Relaxed structures from a DFT study of the reaction SiH3* → SiH2* + H* (decomposition of an adsorbed fragment; the group's H moves to a surface Si atom that is three or more bonds from its site, and its Si atom bonds to a surface Ge atom that is bonded to its site) at the two atoms of one dimer (Si-SiH3 and Ge-H) on otherwise clean Si(001)-2×1

They can include metastable forms and reference structures, such as a clean host or a free molecule. Learned potentials proposed many of the starting structures, and made any amorphous part.

A slab (GeH36Si112), relaxed in r2SCAN+rVV10 with the first 64 atoms held:
149
Lattice="15.3748 0 0 0 15.3748 0 0 0 25" pbc="T T F"
H 1.922 0.789 6
H 5.766 0.789 6
H 9.609 0.789 6
H 13.453 0.789 6
H 1.922 3.055 6
H 5.766 3.055 6
H 9.609 3.055 6
H 13.453 3.055 6
H 1.922 4.633 6
H 5.766 4.633 6
H 9.609 4.633 6
H 13.453 4.633 6
H 1.922 6.899 6
H 5.766 6.899 6
H 9.609 6.899 6
H 13.453 6.899 6
H 1.922 8.476 6
H 5.766 8.476 6
H 9.609 8.476 6
H 13.453 8.476 6
H 1.922 10.742 6
H 5.766 10.742 6
H 9.609 10.742 6
H 13.453 10.742 6
H 1.922 12.32 6
H 5.766 12.32 6
H 9.609 12.32 6
H 13.453 12.32 6
H 1.922 14.586 6
H 5.766 14.586 6
H 9.609 14.586 6
H 13.453 14.586 6
Si 1.922 1.922 6.968
Si 5.766 1.922 6.968
Si 9.609 1.922 6.968
Si 13.453 1.922 6.968
Si 1.922 5.766 6.968
Si 5.766 5.766 6.968
Si 9.609 5.766 6.968
Si 13.453 5.766 6.968
Si 1.922 9.609 6.968
Si 5.766 9.609 6.968
Si 9.609 9.609 6.968
Si 13.453 9.609 6.968
Si 1.922 13.453 6.968
Si 5.766 13.453 6.968
Si 9.609 13.453 6.968
Si 13.453 13.453 6.968
Si 0 1.922 8.327
Si 3.844 1.922 8.327
Si 7.687 1.922 8.327
Si 11.531 1.922 8.327
Si 0 5.766 8.327
Si 3.844 5.766 8.327
Si 7.687 5.766 8.327
Si 11.531 5.766 8.327
Si 0 9.609 8.327
Si 3.844 9.609 8.327
Si 7.687 9.609 8.327
Si 11.531 9.609 8.327
Si 0 13.453 8.327
Si 3.844 13.453 8.327
Si 7.687 13.453 8.327
Si 11.531 13.453 8.327
Si 15.344 -0.001 9.692
Si 3.867 3.847 9.695
Si 7.63 3.848 9.696
Si 15.308 3.843 9.682
Si 11.526 3.851 9.703
Si 3.9 7.68 9.671
Si 7.668 7.683 9.676
Si 11.607 7.675 9.667
Si 15.363 7.685 9.684
Si 3.858 11.538 9.676
Si 7.635 11.533 9.675
Si 11.573 11.545 9.665
Si 15.322 11.535 9.677
Si 3.905 15.373 9.688
Si 7.669 15.373 9.694
Si 11.566 15.367 9.705
Si 1.944 0.001 10.939
Si 1.888 3.842 10.94
Si 1.956 7.685 10.94
Si 9.651 7.656 10.904
Si 1.897 11.532 10.941
Si 9.61 11.565 10.902
Si 9.563 3.872 10.999
Si 9.61 15.353 10.997
Si 13.418 3.838 11.141
Si 5.779 7.665 11.117
Si 13.485 7.683 11.133
Si 5.736 11.546 11.116
Si 13.443 11.545 11.13
Si 5.747 3.853 11.165
Si 5.794 15.373 11.154
Si 13.462 15.368 11.157
Si 9.722 9.611 12.114
Si 1.914 1.921 12.269
Si 9.59 1.925 12.298
Si 1.916 5.764 12.267
Si 9.547 5.811 12.334
Si 1.946 9.608 12.267
Si 9.591 13.415 12.331
Si 1.912 13.454 12.267
Si 13.455 5.763 12.544
Si 5.751 9.606 12.464
Si 13.496 9.616 12.515
Si 5.762 1.922 12.565
Si 13.439 1.922 12.562
Si 5.776 5.779 12.586
Si 5.759 13.443 12.565
Si 13.428 13.446 12.574
Si 7.875 9.602 13.466
Si 11.453 9.639 13.697
Si 3.728 1.815 13.806
Si 11.411 1.814 13.828
Si 0.098 2.025 13.805
Si 7.78 2.024 13.837
Si 0.103 5.654 13.807
Si 11.42 5.804 13.789
Si 3.73 5.874 13.802
Si 3.769 9.501 13.8
Si 0.128 9.716 13.791
Si 0.098 13.34 13.805
Si 11.386 13.486 13.836
Si 3.726 13.564 13.8
Si 7.775 5.789 13.919
Si 7.753 13.33 13.889
Si 2.847 3.846 14.542
Si 0.996 7.685 14.532
Si 2.866 11.526 14.531
Si 0.983 15.369 14.539
Si 10.491 3.821 14.566
Si 8.681 15.369 14.59
Ge 10.779 7.765 15.015
Si 8.339 7.88 14.991
Si 8.428 11.303 14.993
Si 10.825 11.497 14.975
Si 10.9 15.349 15.234
Si 3.207 0 15.266
Si 0.622 3.839 15.265
Si 8.284 3.871 15.255
Si 3.221 7.69 15.258
Si 0.643 11.524 15.257
H 11.363 7.788 16.434
H 6.107 9.654 16.363
H 11.36 11.416 16.367
Si 7.594 9.613 16.488
H 7.94 9.612 17.938
